Relaxed point defects in PbMg31Zn8O40 (I4/m)

Each is one defect in a periodic cell, named by the atoms that it adds and removes. Nearby atoms may have rearranged, and its site needn't be the most stable one. Unless it was free, the lattice is the bulk crystal's, which may come from another functional.

Zn in place of one O atom (Mg31O39PbZn9, charge +2), loosely relaxed in r2SCAN:
80
Lattice="-9.5186 0 0 0 -9.5186 0 -4.7593 -4.7593 8.4984" pbc="T T T"
O -5.716 -6.656 0.012
O -2.868 -5.71 0.017
Mg -4.768 -4.757 0.048
O -6.666 -3.81 0.02
O -3.815 -2.858 0.025
Mg -2.173 -8.39 2.049
Mg -7.403 -10.621 2.084
O -2.776 -10.402 2.082
Mg -4.775 -9.518 2.109
O -6.737 -8.632 2.089
O -3.915 -7.615 2.139
Mg -8.403 -7.391 2.071
O -10.405 -6.753 2.081
Zn -5.715 -6.647 2.136
Zn -2.882 -5.7 2.136
O -7.623 -5.63 2.142
Mg -9.52 -4.771 2.109
O -4.767 -4.756 2.128
O -1.9 -3.906 2.138
Zn -6.66 -3.813 2.144
Zn -3.825 -2.868 2.141
O -8.634 -2.796 2.091
Mg -10.629 -2.158 2.066
O -5.637 -1.893 2.142
Zn -9.591 -9.508 2.475
O -10.477 -11.411 4.21
O -7.624 -10.482 4.229
Mg -2.825 -10.445 4.213
O -4.761 -9.52 4.223
O -11.399 -8.57 4.197
Mg -6.691 -8.592 4.221
O -8.565 -7.637 4.22
Mg -10.45 -6.701 4.216
O -2.852 -5.754 4.24
O -9.523 -4.769 4.223
Mg -4.767 -4.762 4.184
O -3.773 -2.851 4.242
Mg -8.597 -2.835 4.218
Mg -5.673 -11.432 4.265
Mg -3.855 -7.611 4.262
O -5.753 -6.674 4.251
Mg -7.612 -5.676 4.264
Mg -11.433 -3.858 4.261
O -6.676 -3.775 4.254
Mg -9.482 -9.53 4.7
O -4.76 -4.769 6.199
O -8.608 -12.384 6.325
Mg -3.759 -12.327 6.319
O -12.384 -10.443 6.324
O -6.661 -8.601 6.331
O -10.45 -6.663 6.33
Mg -5.766 -6.717 6.325
Mg -12.331 -5.768 6.318
Mg -9.528 -4.765 6.35
Mg -6.722 -3.76 6.326
Zn -10.515 -11.47 6.393
O -5.668 -11.452 6.371
Zn -7.568 -10.514 6.404
Mg -4.76 -9.521 6.351
Zn -11.467 -8.538 6.393
Zn -8.536 -7.572 6.404
O -3.854 -7.598 6.365
O -7.598 -5.671 6.369
O -11.453 -3.858 6.365
O -9.524 -9.517 6.55
Mg -8.653 -12.322 8.442
Mg -12.326 -10.403 8.448
Mg -6.719 -8.641 8.449
Pb -4.779 -4.755 8.4
Mg -11.372 -13.326 8.481
O -6.87 -13.202 8.461
O -13.2 -12.193 8.463
Mg -5.717 -11.368 8.479
O -4.763 -9.526 8.486
Mg -13.332 -7.675 8.481
O -5.831 -6.854 8.468
Mg -10.415 -6.715 8.457
O -12.209 -5.832 8.468
Mg -7.678 -5.712 8.479
O -9.531 -4.764 8.485

Zn in place of one O atom (Mg31O39PbZn9, charge +4), loosely relaxed in r2SCAN:
80
Lattice="-9.5186 0 0 0 -9.5186 0 -4.7593 -4.7593 8.4984" pbc="T T T"
O -5.737 -6.66 0.008
O -2.844 -5.742 0.047
Mg -4.753 -4.75 0.049
O -6.654 -3.783 0.007
O -3.797 -2.874 0.027
Pb -9.518 -9.531 0.207
Mg -2.333 -8.498 1.936
Mg -8.174 -7.311 1.918
Mg -7.469 -10.596 2.145
O -2.811 -10.445 2.071
Mg -4.837 -9.544 2.112
O -6.73 -8.656 2.065
O -3.953 -7.617 2.124
O -10.352 -6.869 2.059
Zn -5.653 -6.581 2.139
Zn -2.888 -5.667 2.142
O -7.579 -5.561 2.121
Mg -9.482 -4.72 2.109
O -4.745 -4.737 2.14
O -1.858 -3.89 2.132
Zn -6.633 -3.765 2.143
Zn -3.814 -2.854 2.146
O -8.639 -2.758 2.101
Mg -10.587 -2.083 2.137
O -5.68 -1.897 2.134
Zn -9.752 -8.69 2.76
O -11.268 -8.659 4.039
O -8.593 -7.756 4.051
O -10.463 -11.454 4.199
O -7.628 -10.505 4.21
Mg -2.843 -10.485 4.215
O -4.747 -9.52 4.218
Mg -6.675 -8.603 4.225
O -2.863 -5.77 4.247
O -9.501 -4.804 4.214
Mg -4.765 -4.747 4.223
Mg -8.552 -2.906 4.231
Mg -5.676 -11.443 4.274
Mg -3.897 -7.601 4.253
O -5.756 -6.656 4.265
Mg -10.468 -6.642 4.258
Mg -7.581 -5.659 4.26
Mg -11.422 -3.854 4.255
O -6.642 -3.796 4.296
O -3.783 -2.881 4.273
Mg -9.436 -9.83 4.717
O -8.591 -12.391 6.337
Mg -3.767 -12.357 6.34
O -12.359 -10.442 6.313
Mg -4.746 -9.518 6.338
O -6.654 -8.589 6.348
O -3.825 -7.616 6.344
O -10.457 -6.688 6.327
Mg -5.755 -6.703 6.349
Mg -12.356 -5.768 6.348
O -7.616 -5.721 6.349
Mg -9.512 -4.792 6.343
Zn -10.535 -11.527 6.412
O -5.66 -11.447 6.383
Zn -7.521 -10.516 6.435
Zn -11.423 -8.547 6.411
Zn -8.543 -7.63 6.419
O -11.437 -3.881 6.357
Mg -6.691 -3.787 6.354
O -9.503 -9.515 6.54
O -4.759 -4.774 6.473
Mg -11.337 -13.355 8.45
O -6.783 -13.289 8.441
O -13.223 -12.281 8.431
Mg -8.657 -12.322 8.41
Mg -12.308 -10.368 8.397
Mg -5.704 -11.356 8.47
O -14.263 -9.525 8.492
Mg -6.692 -8.623 8.488
Mg -13.309 -7.68 8.484
Mg -10.428 -6.716 8.477
O -5.76 -6.741 8.479
O -12.31 -5.773 8.474
Mg -7.702 -5.768 8.451
O -9.522 -4.779 8.476

Zn in place of one O atom (Mg31O39PbZn9, charge -2, atomic moments summing to 1.3 μB), loosely relaxed in r2SCAN:
80
Lattice="-9.5186 0 0 0 -9.5186 0 -4.7593 -4.7593 8.4984" pbc="T T T"
Pb -9.504 -9.534 0.03
Mg -6.631 -8.594 0.005
Mg -0.931 -6.653 0.003
Mg -4.756 -4.765 0.004
Mg -8.581 -2.878 0.003
Mg -2.878 -0.932 0.006
Mg -7.468 -10.632 2.065
O -2.936 -10.457 2.11
Mg -4.756 -9.522 2.125
O -6.578 -8.587 2.107
Mg -2.041 -8.412 2.076
O -3.84 -7.619 2.149
Mg -8.462 -7.457 2.081
Zn -5.709 -6.696 2.141
O -10.488 -6.525 2.106
Zn -2.847 -5.69 2.145
Mg -9.518 -4.76 2.122
O -4.756 -4.764 2.102
Zn -6.668 -3.834 2.145
O -8.55 -2.993 2.102
Zn -3.806 -2.831 2.146
Mg -10.578 -2.063 2.076
O -7.611 -5.698 2.15
O -1.906 -3.824 2.151
O -5.67 -1.909 2.155
Zn -9.521 -9.515 2.358
Mg -4.758 -4.763 4.136
Mg -2.829 -10.44 4.23
Mg -6.689 -8.601 4.227
Mg -10.445 -6.691 4.229
Mg -8.593 -2.832 4.226
O -10.532 -11.505 4.318
Mg -5.672 -11.441 4.279
O -7.529 -10.534 4.33
O -4.759 -9.521 4.253
O -11.518 -8.504 4.34
Mg -3.847 -7.6 4.28
O -8.5 -7.532 4.322
O -5.728 -6.684 4.255
Mg -7.598 -5.676 4.275
O -2.845 -5.729 4.263
O -9.519 -4.761 4.254
Mg -11.438 -3.846 4.278
O -6.678 -3.793 4.259
O -3.789 -2.84 4.26
Mg -9.522 -9.52 4.564
O -4.77 -4.759 6.049
O -8.601 -12.417 6.331
O -12.412 -10.448 6.336
O -6.623 -8.591 6.333
O -10.436 -6.631 6.33
Mg -3.779 -12.385 6.361
Zn -10.524 -11.469 6.378
O -5.637 -11.463 6.397
Zn -7.572 -10.531 6.38
Mg -4.759 -9.521 6.366
Zn -11.463 -8.516 6.384
Zn -8.509 -7.576 6.378
O -3.877 -7.58 6.401
Mg -5.738 -6.659 6.359
Mg -12.377 -5.74 6.363
O -7.581 -5.652 6.391
Mg -9.517 -4.764 6.362
O -11.458 -3.881 6.394
Mg -6.658 -3.786 6.358
O -9.521 -9.516 6.475
O -6.92 -13.169 8.436
Mg -8.653 -12.326 8.447
Mg -6.718 -8.662 8.449
Mg -10.365 -6.728 8.448
O -12.087 -5.891 8.444
O -13.133 -12.131 8.454
O -10.444 -11.406 8.486
O -7.638 -10.456 8.477
Mg -12.315 -10.386 8.451
O -4.758 -9.522 8.476
O -11.393 -8.594 8.482
O -8.585 -7.644 8.487
O -5.907 -6.915 8.451
O -9.513 -4.764 8.485

Zn in place of one O atom (Mg31O39PbZn9, charge -4), loosely relaxed in r2SCAN:
80
Lattice="-9.5186 0 0 0 -9.5186 0 -4.7593 -4.7593 8.4984" pbc="T T T"
Mg -6.632 -8.542 0.022
Mg -3.809 -7.528 0.03
Mg -4.751 -4.772 0.002
O -6.661 -3.875 0.041
Mg -5.701 -2.011 0.016
Mg -2.892 -0.987 0.009
O -4.768 -0.013 0.005
O -2.846 -5.656 0.062
O -10.457 -6.895 1.919
Mg -9.446 -4.756 1.946
O -8.57 -2.675 1.914
O -7.468 -5.877 1.976
O -2.042 -3.631 2.008
Mg -7.573 -10.493 2.11
O -2.859 -10.391 2.086
Mg -4.766 -9.527 2.085
O -6.684 -8.66 2.086
Mg -1.958 -8.571 2.112
O -3.864 -7.694 2.126
Zn -5.632 -6.67 2.096
O -4.774 -4.756 2.112
Zn -3.875 -2.85 2.096
O -5.671 -1.85 2.129
Mg -8.563 -7.596 2.164
Zn -6.827 -3.88 2.237
Mg -10.472 -1.934 2.18
O -9.521 -9.537 2.347
Zn -2.591 -5.612 2.289
Mg -5.651 -11.413 4.245
O -10.602 -11.21 4.218
O -7.536 -10.513 4.206
Mg -2.885 -10.398 4.24
O -4.772 -9.521 4.24
Mg -6.665 -8.641 4.238
O -11.516 -8.538 4.208
O -8.485 -7.831 4.218
Mg -3.887 -7.629 4.236
Mg -7.528 -5.825 4.194
Zn -9.555 -4.755 4.209
Mg -4.77 -4.763 4.168
Mg -9.525 -9.538 4.321
Mg -10.571 -6.797 4.276
O -5.769 -6.757 4.271
O -3.096 -5.821 4.286
Mg -11.549 -3.667 4.255
O -6.463 -3.709 4.285
Mg -8.424 -2.772 4.288
O -3.793 -2.769 4.288
Zn -10.379 -11.627 6.233
O -4.79 -4.772 6.156
O -12.447 -10.423 6.348
Zn -8.632 -7.492 6.258
Mg -12.353 -5.724 6.309
Mg -6.69 -3.817 6.325
Mg -3.812 -12.323 6.379
O -5.635 -11.428 6.396
Zn -7.599 -10.416 6.399
O -9.523 -9.543 6.377
Mg -4.764 -9.516 6.39
Zn -11.43 -8.644 6.387
O -6.608 -8.618 6.353
O -3.9 -7.608 6.387
Mg -5.739 -6.704 6.36
O -8.407 -12.25 6.489
O -10.611 -6.81 6.467
O -7.479 -5.72 6.5
Mg -9.536 -4.787 6.505
O -11.637 -3.809 6.548
O -10.401 -11.433 8.427
Mg -12.265 -10.471 8.441
Mg -13.295 -7.644 8.438
O -8.626 -7.624 8.426
O -6.87 -13.267 8.472
O -13.237 -12.165 8.481
Mg -5.737 -11.394 8.457
O -4.761 -9.513 8.462
Mg -6.751 -8.577 8.47
O -5.821 -6.85 8.469
O -12.166 -5.819 8.47
Pb -14.269 -4.761 8.496

Zn in place of one O atom (Mg31O39PbZn9, charge +1, atomic moments summing to 0.6 μB), loosely relaxed in r2SCAN:
80
Lattice="-9.5186 0 0 0 -9.5186 0 -4.7593 -4.7593 8.4984" pbc="T T T"
O -5.712 -6.658 0.004
Mg -4.766 -4.762 0.015
O -3.82 -2.864 0.005
Mg -7.425 -10.681 2.092
O -2.778 -10.401 2.092
Mg -4.766 -9.521 2.116
O -6.748 -8.642 2.094
Mg -2.109 -8.358 2.092
O -3.904 -7.62 2.14
Mg -8.479 -7.387 2.094
Zn -5.725 -6.666 2.139
O -10.48 -6.584 2.099
O -7.616 -5.667 2.144
Zn -2.874 -5.68 2.14
Mg -9.523 -4.764 2.118
O -4.765 -4.762 2.119
O -1.913 -3.86 2.141
Zn -6.657 -3.843 2.143
O -8.57 -2.942 2.099
Zn -3.806 -2.858 2.137
Mg -10.567 -2.144 2.088
O -5.629 -1.904 2.139
Zn -9.529 -9.524 2.326
Mg -2.826 -10.442 4.215
O -4.764 -9.523 4.226
Mg -6.701 -8.599 4.217
Mg -10.458 -6.679 4.229
O -9.525 -4.762 4.247
Mg -4.764 -4.763 4.186
Mg -8.593 -2.845 4.229
O -10.496 -11.446 4.254
Mg -5.676 -11.435 4.266
O -7.596 -10.507 4.256
O -11.456 -8.535 4.256
O -8.551 -7.593 4.259
Mg -3.854 -7.609 4.267
O -5.744 -6.674 4.253
Mg -7.613 -5.681 4.273
O -2.868 -5.731 4.262
Mg -11.436 -3.843 4.27
O -6.662 -3.793 4.266
O -3.786 -2.852 4.253
Mg -9.518 -9.521 4.59
O -4.764 -4.768 6.206
O -8.606 -12.395 6.338
Mg -3.758 -12.319 6.327
O -12.396 -10.446 6.329
O -6.655 -8.599 6.329
Mg -5.772 -6.726 6.325
O -10.449 -6.648 6.337
Mg -12.326 -5.77 6.329
Mg -6.725 -3.756 6.331
Zn -10.509 -11.465 6.38
O -5.665 -11.457 6.375
Zn -7.581 -10.506 6.378
Mg -4.765 -9.522 6.352
Zn -11.466 -8.544 6.374
Zn -8.546 -7.576 6.38
O -3.865 -7.593 6.374
O -7.59 -5.665 6.383
Mg -9.526 -4.762 6.361
O -11.461 -3.86 6.381
O -9.526 -9.52 6.485
Mg -6.721 -8.636 8.447
O -5.84 -6.861 8.449
Pb -4.765 -4.755 8.384
Mg -11.382 -13.331 8.494
O -6.869 -13.194 8.452
Mg -8.648 -12.323 8.453
O -13.204 -12.183 8.454
Mg -5.726 -11.358 8.485
O -7.641 -10.458 8.489
Mg -12.328 -10.408 8.45
O -4.765 -9.522 8.475
O -11.409 -8.585 8.491
Mg -13.323 -7.686 8.483
Mg -10.406 -6.719 8.454
O -12.189 -5.85 8.452
Mg -7.672 -5.71 8.494
O -9.529 -4.763 8.496

Zn in place of one O atom (Mg31O39PbZn9, charge +3, atomic moments summing to 0.8 μB), loosely relaxed in r2SCAN:
80
Lattice="-9.5186 0 0 0 -9.5186 0 -4.7593 -4.7593 8.4984" pbc="T T T"
O -5.719 -6.654 0.008
O -2.842 -5.727 0.048
Mg -4.753 -4.747 0.042
O -3.81 -2.874 0.022
Pb -9.522 -9.527 0.173
Mg -2.314 -8.495 1.927
Mg -8.197 -7.318 1.91
Mg -7.495 -10.577 2.148
O -2.823 -10.439 2.076
Mg -4.831 -9.541 2.112
O -6.721 -8.64 2.074
O -3.944 -7.612 2.125
O -10.348 -6.873 2.072
Zn -5.66 -6.59 2.142
Zn -2.885 -5.67 2.142
O -7.581 -5.564 2.123
Mg -9.487 -4.72 2.108
O -4.746 -4.736 2.14
O -1.86 -3.882 2.137
Zn -6.637 -3.76 2.137
Zn -3.81 -2.85 2.143
O -8.633 -2.771 2.105
Mg -10.573 -2.054 2.139
O -5.685 -1.893 2.142
Zn -9.745 -8.718 2.834
O -11.339 -8.606 4.096
O -8.573 -7.682 4.106
O -10.482 -11.488 4.225
O -7.589 -10.526 4.241
Mg -2.848 -10.475 4.216
O -4.752 -9.523 4.224
Mg -6.672 -8.597 4.229
O -2.855 -5.76 4.237
O -9.505 -4.799 4.216
Mg -4.765 -4.752 4.232
Mg -8.547 -2.929 4.227
Mg -5.674 -11.446 4.272
Mg -3.87 -7.61 4.251
O -5.748 -6.666 4.256
Mg -10.47 -6.634 4.265
Mg -7.587 -5.682 4.258
Mg -11.428 -3.854 4.254
O -6.65 -3.802 4.283
O -3.783 -2.871 4.262
Mg -9.411 -9.907 4.714
O -8.601 -12.39 6.327
Mg -3.769 -12.36 6.337
O -12.362 -10.44 6.306
Mg -4.745 -9.516 6.346
O -6.652 -8.597 6.343
O -3.827 -7.615 6.347
O -10.454 -6.678 6.326
Mg -5.748 -6.705 6.347
Mg -12.358 -5.767 6.348
Mg -6.692 -3.793 6.349
Zn -10.55 -11.533 6.425
O -5.655 -11.453 6.388
Zn -7.511 -10.523 6.446
Zn -11.414 -8.549 6.375
Zn -8.549 -7.633 6.389
O -7.612 -5.716 6.351
Mg -9.514 -4.792 6.351
O -4.758 -4.777 6.356
O -11.443 -3.884 6.361
O -9.498 -9.525 6.528
O -6.85 -13.253 8.429
Mg -8.658 -12.322 8.412
O -13.183 -12.215 8.421
Mg -12.306 -10.367 8.397
Mg -7.697 -5.765 8.449
Mg -11.346 -13.358 8.455
Mg -5.698 -11.365 8.474
O -14.264 -9.524 8.497
O -11.408 -8.554 8.496
Mg -6.694 -8.617 8.487
Mg -13.309 -7.67 8.481
O -5.791 -6.794 8.475
Mg -10.43 -6.717 8.474
O -12.256 -5.803 8.471
O -9.527 -4.778 8.479

Zn in place of one O atom (Mg31O39PbZn9, charge -1, atomic moments summing to 1.9 μB), relaxed in r2SCAN:
80
Lattice="-9.5186 0 0 0 -9.5186 0 -4.7593 -4.7593 8.4984" pbc="T T T"
Mg -6.625 -8.584 0.004
Mg -0.935 -6.633 0.003
Mg -4.757 -4.764 0.009
Mg -8.578 -2.894 0.004
Mg -2.887 -0.941 0.004
Mg -7.441 -10.607 2.091
O -2.932 -10.46 2.109
Mg -4.758 -9.522 2.126
O -6.583 -8.583 2.108
Mg -2.073 -8.438 2.092
O -3.846 -7.615 2.147
Mg -8.43 -7.447 2.091
Zn -5.702 -6.682 2.141
O -10.456 -6.591 2.108
O -7.611 -5.672 2.148
Zn -2.835 -5.707 2.141
Mg -9.517 -4.762 2.125
O -4.757 -4.764 2.099
O -1.904 -3.852 2.149
Zn -6.677 -3.817 2.142
O -8.58 -2.933 2.108
Zn -3.813 -2.843 2.143
Mg -10.605 -2.076 2.091
O -5.667 -1.91 2.151
Zn -9.518 -9.521 2.342
Mg -4.758 -4.762 4.127
Mg -2.833 -10.448 4.235
Mg -6.684 -8.596 4.233
Mg -10.443 -6.689 4.235
O -5.731 -6.685 4.247
O -2.837 -5.736 4.249
O -6.682 -3.789 4.246
Mg -8.593 -2.837 4.233
O -3.784 -2.841 4.249
O -10.525 -11.504 4.313
Mg -5.67 -11.441 4.278
O -7.537 -10.529 4.31
O -4.758 -9.522 4.253
O -11.5 -8.515 4.315
Mg -3.845 -7.602 4.278
O -8.511 -7.539 4.313
Mg -7.598 -5.675 4.277
O -9.518 -4.763 4.253
Mg -11.437 -3.85 4.278
Mg -9.52 -9.521 4.569
O -4.764 -4.758 6.036
O -8.588 -12.411 6.339
Mg -3.778 -12.377 6.348
O -12.405 -10.451 6.34
O -6.629 -8.594 6.339
Mg -5.739 -6.666 6.347
O -10.447 -6.634 6.34
Mg -12.373 -5.742 6.349
Mg -6.662 -3.784 6.346
Zn -10.515 -11.469 6.38
O -5.646 -11.46 6.395
Zn -7.57 -10.524 6.378
Mg -4.758 -9.521 6.366
Zn -11.465 -8.524 6.381
Zn -8.517 -7.574 6.38
O -3.87 -7.582 6.396
O -7.58 -5.652 6.395
Mg -9.517 -4.763 6.366
O -11.456 -3.875 6.397
O -9.518 -9.521 6.479
O -6.894 -13.169 8.465
Mg -8.643 -12.326 8.452
O -13.161 -12.14 8.468
O -10.449 -11.409 8.488
O -7.63 -10.456 8.487
Mg -12.319 -10.394 8.453
O -4.758 -9.521 8.485
Mg -6.715 -8.651 8.453
O -11.402 -8.59 8.49
O -8.584 -7.637 8.489
O -5.875 -6.904 8.467
Mg -10.386 -6.721 8.454
O -12.13 -5.881 8.472
O -9.515 -4.763 8.486
Pb -4.749 -4.768 8.468

Zn in place of one O atom (Mg31O39PbZn9, charge -3, atomic moments summing to 0.6 μB), loosely relaxed in r2SCAN:
80
Lattice="-9.5186 0 0 0 -9.5186 0 -4.7593 -4.7593 8.4984" pbc="T T T"
O -4.756 -9.527 0.017
Mg -6.634 -8.546 0.012
Mg -3.834 -7.549 0.007
O -2.867 -5.68 0.015
O -6.666 -3.866 0.041
Mg -5.694 -2.003 0.023
Mg -2.885 -0.988 0.019
Pb -0.011 -0.022 0.001
Mg -9.494 -4.725 1.943
O -8.573 -2.653 1.927
O -10.474 -6.805 1.985
O -7.517 -5.853 2.005
O -2.013 -3.718 2.021
Mg -7.572 -10.473 2.105
O -2.835 -10.404 2.1
Mg -4.757 -9.527 2.098
O -6.684 -8.64 2.088
Mg -1.944 -8.553 2.124
O -3.851 -7.682 2.127
Zn -5.673 -6.684 2.098
O -4.773 -4.774 2.11
Zn -3.852 -2.859 2.09
O -5.677 -1.845 2.128
Mg -8.573 -7.593 2.164
Zn -2.742 -5.673 2.205
Zn -6.801 -3.862 2.215
Mg -10.489 -1.947 2.172
O -9.536 -9.507 2.353
Mg -5.645 -11.411 4.237
O -10.54 -11.281 4.244
O -7.547 -10.492 4.209
Mg -2.858 -10.426 4.244
O -4.762 -9.523 4.24
O -11.498 -8.56 4.222
Mg -6.669 -8.623 4.239
O -8.505 -7.777 4.223
Mg -3.875 -7.636 4.243
Mg -7.474 -5.79 4.212
Zn -9.52 -4.769 4.221
Mg -4.758 -4.764 4.172
Mg -11.562 -3.74 4.228
Mg -8.436 -2.752 4.206
Mg -9.522 -9.527 4.321
Mg -10.587 -6.793 4.303
O -5.738 -6.746 4.269
O -3.057 -5.816 4.256
O -6.455 -3.711 4.273
O -3.781 -2.784 4.272
O -4.748 -4.765 6.154
Zn -10.432 -11.523 6.294
O -6.615 -8.617 6.341
Zn -8.594 -7.503 6.287
Mg -12.335 -5.722 6.311
Mg -6.7 -3.805 6.317
O -8.502 -12.311 6.429
Mg -3.801 -12.336 6.368
O -5.652 -11.438 6.392
Zn -7.613 -10.458 6.375
O -12.436 -10.433 6.354
O -9.522 -9.542 6.376
Mg -4.767 -9.522 6.381
Zn -11.437 -8.623 6.397
O -3.882 -7.607 6.388
Mg -5.728 -6.71 6.364
O -10.584 -6.805 6.473
O -7.457 -5.714 6.514
Mg -9.524 -4.799 6.517
O -11.562 -3.781 6.504
O -10.423 -11.428 8.448
Mg -13.301 -7.641 8.448
O -8.617 -7.632 8.45
O -6.863 -13.224 8.483
O -13.243 -12.18 8.482
Mg -5.739 -11.396 8.472
Mg -12.294 -10.461 8.466
Mg -9.522 -9.528 8.497
O -4.763 -9.52 8.455
Mg -6.753 -8.6 8.457
O -5.834 -6.873 8.48
O -12.159 -5.801 8.462

Pb in place of one O atom (Mg31O39Pb2Zn8, charge +2), loosely relaxed in r2SCAN:
80
Lattice="-9.5186 0 0 0 -9.5186 0 -4.7593 -4.7593 8.4984" pbc="T T T"
O -4.77 -9.523 0.011
O -5.74 -6.674 0.021
O -2.886 -5.712 0.001
O -6.649 -3.814 0
O -3.795 -2.849 0.026
Mg -4.769 -4.762 0.074
Mg -2.174 -8.238 2.03
Mg -8.486 -7.292 2.028
Mg -10.553 -2.237 2.015
Mg -7.376 -1.268 2.041
O -2.654 -10.341 2.082
Mg -4.773 -9.518 2.115
O -6.868 -8.696 2.084
O -3.963 -7.618 2.13
Zn -5.739 -6.65 2.144
O -10.501 -6.532 2.084
O -7.6 -5.651 2.139
Zn -2.88 -5.653 2.145
Mg -9.526 -4.763 2.118
O -4.767 -4.76 2.141
Zn -6.655 -3.862 2.142
O -1.933 -3.868 2.139
O -8.556 -2.988 2.085
Zn -3.798 -2.869 2.141
O -5.581 -1.901 2.131
Pb -9.547 -9.53 2.385
Mg -2.812 -10.432 4.21
O -4.766 -9.523 4.204
Mg -6.715 -8.61 4.211
Mg -10.452 -6.681 4.231
O -5.756 -6.68 4.249
O -9.526 -4.764 4.249
Mg -4.766 -4.763 4.193
Mg -8.601 -2.854 4.233
O -3.778 -2.846 4.247
O -10.491 -11.438 4.293
Mg -5.669 -11.434 4.267
O -7.614 -10.51 4.276
O -11.445 -8.534 4.276
O -8.554 -7.607 4.29
Mg -3.862 -7.61 4.269
Mg -7.616 -5.684 4.285
O -2.875 -5.735 4.262
Mg -11.437 -3.843 4.283
O -6.659 -3.789 4.265
Mg -9.507 -9.539 4.782
O -4.765 -4.767 6.217
O -8.616 -12.401 6.341
Mg -3.747 -12.29 6.305
O -12.397 -10.439 6.324
Mg -4.765 -9.523 6.333
O -6.657 -8.61 6.324
Mg -5.786 -6.759 6.304
O -10.44 -6.646 6.34
Mg -12.3 -5.791 6.308
Mg -6.753 -3.738 6.311
Zn -10.518 -11.486 6.403
O -5.663 -11.457 6.361
Zn -7.572 -10.516 6.399
Zn -11.473 -8.535 6.39
Zn -8.536 -7.563 6.402
O -3.87 -7.592 6.361
O -7.582 -5.658 6.388
Mg -9.528 -4.765 6.361
O -11.472 -3.872 6.389
O -9.527 -9.518 6.611
Pb -4.766 -4.766 8.291
O -6.851 -13.184 8.424
Mg -8.669 -12.324 8.432
O -13.232 -12.191 8.422
Mg -12.329 -10.399 8.42
Mg -6.725 -8.647 8.419
O -5.82 -6.86 8.413
Mg -10.39 -6.72 8.434
O -12.209 -5.861 8.427
Mg -11.393 -13.344 8.493
Mg -5.728 -11.344 8.458
O -4.767 -9.525 8.461
Mg -13.322 -7.705 8.455
Mg -7.662 -5.7 8.492

Pb in place of one O atom (Mg31O39Pb2Zn8, charge +4), loosely relaxed in r2SCAN:
80
Lattice="-9.5186 0 0 0 -9.5186 0 -4.7593 -4.7593 8.4984" pbc="T T T"
Mg -0.881 -6.634 0.017
Pb -9.535 -9.538 0.173
O -6.774 -8.648 2.042
Mg -2.204 -8.35 1.962
Mg -8.413 -7.417 2.049
Zn -5.727 -6.572 2.043
Mg -1.149 -2.224 1.951
Mg -7.42 -10.616 2.056
O -2.728 -10.381 2.062
Mg -4.762 -9.548 2.053
O -3.96 -7.608 2.081
O -10.39 -6.804 2.089
Zn -2.938 -5.698 2.118
O -7.637 -5.641 2.115
Mg -9.532 -4.78 2.088
O -4.787 -4.747 2.084
O -1.943 -3.947 2.07
Zn -6.675 -3.82 2.1
Zn -3.862 -2.908 2.116
O -8.675 -2.748 2.076
O -5.649 -1.898 2.099
Pb -9.784 -9.603 3.435
Mg -6.42 -8.466 4.006
O -10.591 -11.547 4.134
O -11.561 -8.494 4.132
Mg -5.683 -11.464 4.23
O -7.545 -10.513 4.199
Mg -2.966 -10.508 4.218
O -4.755 -9.528 4.162
O -8.47 -7.592 4.244
Mg -3.844 -7.564 4.236
Mg -10.492 -6.632 4.209
O -5.71 -6.624 4.232
Mg -7.601 -5.659 4.232
O -2.887 -5.726 4.231
O -9.534 -4.775 4.196
Mg -4.776 -4.761 4.192
Mg -11.483 -3.881 4.224
O -6.669 -3.798 4.245
Mg -8.588 -2.897 4.201
O -3.829 -2.889 4.226
Mg -8.212 -9.155 5.388
O -8.629 -12.42 6.291
Mg -3.762 -12.374 6.34
Zn -10.544 -11.405 6.298
O -12.438 -10.467 6.287
Mg -4.762 -9.531 6.321
Zn -11.484 -8.56 6.306
O -6.646 -8.625 6.28
O -3.86 -7.615 6.337
Mg -5.747 -6.72 6.332
O -10.518 -6.602 6.302
Mg -12.39 -5.747 6.341
Mg -9.596 -4.686 6.316
Mg -6.641 -3.872 6.322
O -11.466 -3.837 6.338
O -5.618 -11.501 6.355
O -9.69 -9.532 6.412
O -7.586 -5.638 6.353
O -4.769 -4.789 6.398
Zn -7.426 -10.951 6.626
Zn -8.693 -7.2 6.556
Mg -11.396 -13.312 8.437
O -6.858 -13.192 8.41
Mg -12.345 -10.408 8.404
Mg -6.737 -8.665 8.39
Mg -13.333 -7.698 8.436
O -5.851 -6.845 8.409
O -12.264 -5.808 8.446
Mg -8.724 -12.367 8.454
O -13.234 -12.237 8.452
O -10.506 -11.411 8.46
O -7.661 -10.487 8.49
Mg -9.575 -9.514 8.458
O -4.783 -9.539 8.468
O -11.447 -8.561 8.492
O -8.598 -7.617 8.478
Mg -10.481 -6.709 8.476
Mg -7.668 -5.676 8.484
O -9.541 -4.774 8.461
